Relaxed structures: amorphous Zr73Al27 oxide

A learned potential made each cell by melting and quenching, and DFT then relaxed it at 0 K.

A cell of the glass, with its volume free (Al10O67Zr26), relaxed in r2SCAN+rVV10:
103
Lattice="10.7722 0 0 0 10.7722 0 0 0 10.7722" pbc="T T T"
Zr 10.477 10.054 0.174
O 7.179 5.826 0.346
O 4.461 10.32 0.306
Zr 10.621 3.164 0.456
O 10.561 5.35 0.462
O 8.54 3.443 0.559
O 1.652 7.449 0.681
Zr 5.692 1.365 0.959
Zr 7.733 7.763 1.005
O 4.257 7.46 1.116
O 6.503 9.416 1.163
O 8.993 9.343 1.336
O 3.572 1.824 1.425
Zr 5.401 5.482 1.568
O 6.006 3.262 1.703
O 1.144 2.959 1.923
Al 10.224 5.692 2.128
O 2.884 9.27 2.177
O 8.13 1.18 2.335
O 8.958 6.787 2.313
O 0.145 10.469 2.267
Zr 7.889 3.2 2.507
O 3.523 5.11 2.472
O 6.407 7.291 2.539
Zr 4.962 9.092 2.499
Zr 2.473 7.063 2.602
O 5.341 0.468 2.743
Zr 2.914 3.177 2.802
O 9.71 4.144 2.783
O 0.873 5.906 3.116
Al 1.618 10.075 3.13
Zr 8.997 10.326 3.193
O 7.02 4.988 3.4
Al 7.915 6.67 3.819
O 3.988 7.429 3.855
O 1.286 8.554 4.035
O 8.18 8.555 3.996
O 2.007 0.753 4.05
O 4.203 2.551 4.281
O 7.212 2.576 4.445
O 5.205 9.601 4.463
O 2.03 3.856 4.607
Zr 0.109 4.439 4.568
Zr 5.533 1.012 4.71
O 9.3 5.935 4.843
O 7.458 0.086 4.886
O 10.301 2.555 4.874
O 9.976 0.073 5.004
Zr 6.5 4.418 5.341
O 6.901 6.684 5.406
Al 4.083 6.945 5.517
Zr 6.797 8.879 5.453
O 4.592 5.257 5.642
Zr 0.913 1.062 5.66
Zr 8.626 1.631 5.781
Al 1.142 8.472 5.787
Zr 3.518 3.524 6.151
O 5.554 2.723 6.287
O 2.491 7.369 6.28
O 1.818 10.038 6.407
O 8.054 4.088 6.505
O 5.034 0.188 6.609
O 10.642 4.738 6.596
Al 9.078 5.547 6.573
O 4.992 8.089 6.569
O 10.512 8.121 6.772
O 1.915 2.354 6.895
O 2.408 4.897 7.187
O 7.471 8.713 7.319
O 7.517 1.106 7.376
O 10.076 1.668 7.351
Zr 3.589 9.655 7.43
Al 2.424 6.583 7.956
Zr 0.913 3.789 8.073
Zr 5.572 1.697 8.198
O 4.234 3.379 8.153
O 8.703 6.285 8.161
Zr 6.062 7.332 8.239
Zr 9.268 8.371 8.262
O 6.32 5.333 8.539
O 4.117 6.391 8.486
O 3.533 0.468 8.603
O 2.391 8.327 8.734
Zr 8.801 1.488 8.961
Al 4.677 4.805 9.039
O 1.134 5.853 8.963
O 7.168 2.912 9.079
O 4.9 8.885 9.094
O 9.45 10.235 9.07
O 9.822 3.608 9.161
Zr 7.999 4.631 9.599
O 7.229 8.241 9.77
O 6.763 0.495 9.891
O 1.508 2.823 9.876
O 4.763 2.077 10.102
O 10.158 7.975 10.111
Al 6.087 9.674 10.204
Zr 2.869 1.353 10.354
Al 0.532 6.666 10.351
Zr 3.139 8.757 10.609
O 1.732 10.351 10.635
O 10.038 1.261 10.726
O 4.573 4.852 10.74

A cell of the glass, with its volume free (Al10O67Zr26), relaxed in r2SCAN+rVV10:
103
Lattice="10.7675 0 0 0 10.7675 0 0 0 10.7675" pbc="T T T"
O 5.821 4.79 0.076
Al 5.048 6.466 0.105
O 9.639 8.316 0.334
O 1.637 7.95 0.372
O 3.772 10.294 0.354
Zr 7.924 4.889 0.454
Zr 7.746 9.026 0.726
O 1.024 10.489 0.675
O 6.377 7.567 0.784
O 5.604 1.313 0.951
Al 5.413 3.171 1.143
O 1.691 5.119 1.129
Al 0.343 8.91 1.074
O 7.279 3.05 1.438
Al 0.513 3.74 1.388
O 0.292 1.895 1.638
O 8.127 0.135 1.654
O 9.599 4.345 1.684
O 4.431 6.477 1.843
Zr 4.34 10.753 2.252
O 7.284 5.5 2.364
O 4.524 3.673 2.611
O 8.01 8.325 2.748
O 10.722 9.434 2.669
Zr 2.979 5.149 2.757
Zr 1.044 0.481 2.905
O 2.919 1.385 2.923
Zr 6.171 7.166 2.859
O 5.689 9.371 2.945
O 2.694 9.709 3.026
O 1.326 3.761 3.055
Zr 8.355 3.904 3.342
O 2.13 6.745 3.445
Zr 7.297 0.121 3.518
O 5.531 1.171 3.47
O 8.104 1.956 3.955
Zr 9.683 8.255 4.015
O 10.101 6.331 4.152
Zr 4.109 2.43 4.363
Zr 2.716 8.277 4.412
O 0.153 1.345 4.484
O 5.16 6.707 4.58
O 8.82 10.152 4.706
Zr 0.987 3.319 4.943
O 9.721 3.671 4.936
O 3.047 4.439 4.87
O 7.671 5.137 4.852
O 0.819 8.72 4.989
O 5.569 3.408 5.461
O 2.443 2.062 5.629
O 8.503 7.758 5.63
O 4.649 0.961 5.803
Zr 9.18 1.505 5.793
Zr 5.942 5.33 5.911
Zr 9.426 5.748 5.949
O 7.11 0.453 6.004
O 2.519 7.056 6.244
O 3.335 9.333 6.195
O 0.825 4.867 6.309
Al 2.627 5.286 6.456
Zr 7.904 9.409 6.646
O 7.984 2.792 6.877
Zr 3.069 0.61 6.976
Zr 6.06 1.982 6.97
Zr 1.16 8.544 7.019
O 1.198 10.573 7.002
O 6.154 8.3 7.053
O 4.329 5.758 7.173
O 10.417 7.231 7.209
O 9.347 10.738 7.238
O 7.409 5.847 7.312
O 10.723 2.186 7.374
Zr 4.211 7.874 7.525
O 9.526 4.729 7.844
O 6.037 3.936 8.027
O 2.498 4.211 7.981
O 4.201 2.006 8.128
Al 7.876 4.095 8.139
Al 10.736 0.434 8.254
Zr 0.483 3.9 8.42
Al 7.008 7.194 8.465
O 8.252 8.473 8.507
O 2.508 8.026 8.635
O 3.922 10.181 8.585
O 6.624 1.459 8.947
O 0.255 9.219 8.912
Zr 4.27 4.142 9.02
O 5.418 7.2 9.225
Zr 9.92 7.398 9.193
O 1.531 0.82 9.277
O 0.531 5.889 9.528
Zr 4.882 0.837 9.84
O 8.188 3.433 9.798
O 8.149 6.318 9.772
O 9.692 0.913 9.898
Zr 2.271 9.665 9.87
O 3.515 5.799 10.103
O 0.591 3.175 10.345
O 6.78 10.286 10.329
O 4.202 2.82 10.53
Al 1.893 6.266 10.582
Al 0.485 1.36 10.698
Zr 7.83 1.428 10.664
